Relaxed crystal structures

LuCuW2O8 (P2/c), relaxed in r2SCAN+rVV10:
{"group": "P2/c", "cell": {"a": 4.967, "b": 5.802, "c": 10.771, "beta": 114.71}, "sites": [["Lu", "2e", 0, 0.1844, 0.25], ["Cu", "2f", 0.5, 0.794, 0.25], ["W", "4g", 0.2355, 0.3212, 0.9863], ["O", "4g", 0.1564, 0.4108, 0.614], ["O", "4g", 0.2171, 0.1288, 0.1131], ["O", "4g", 0.2714, 0.128, 0.8637], ["O", "4g", 0.3438, 0.3884, 0.4035]]}

SmCuS2 (P21/c), relaxed in r2SCAN+rVV10:
{"group": "P2_1/c", "cell": {"a": 6.41, "b": 7.085, "c": 6.773, "beta": 97.58}, "sites": [["Sm", "4e", 0.1915, 0.0503, 0.3017], ["Cu", "4e", 0.4229, 0.6594, 0.4461], ["S", "4e", 0.0827, 0.7256, 0.4989], ["S", "4e", 0.409, 0.1135, 0.7218]]}
